Relaxed crystal structures

Cs2SnBr6 (P63mc), relaxed in r2SCAN+rVV10:
{"group": "P6_3mc", "cell": {"a": 7.597, "c": 12.506}, "sites": [["Cs", "2b", "1/3", "2/3", 0.88], ["Cs", "2a", 0, 0, 0.6284], ["Sn", "2b", "1/3", "2/3", 0.2553], ["Br", "6c", 0.1687, 0.8313, 0.374], ["Br", "6c", 0.4955, 0.5045, 0.1339]]}
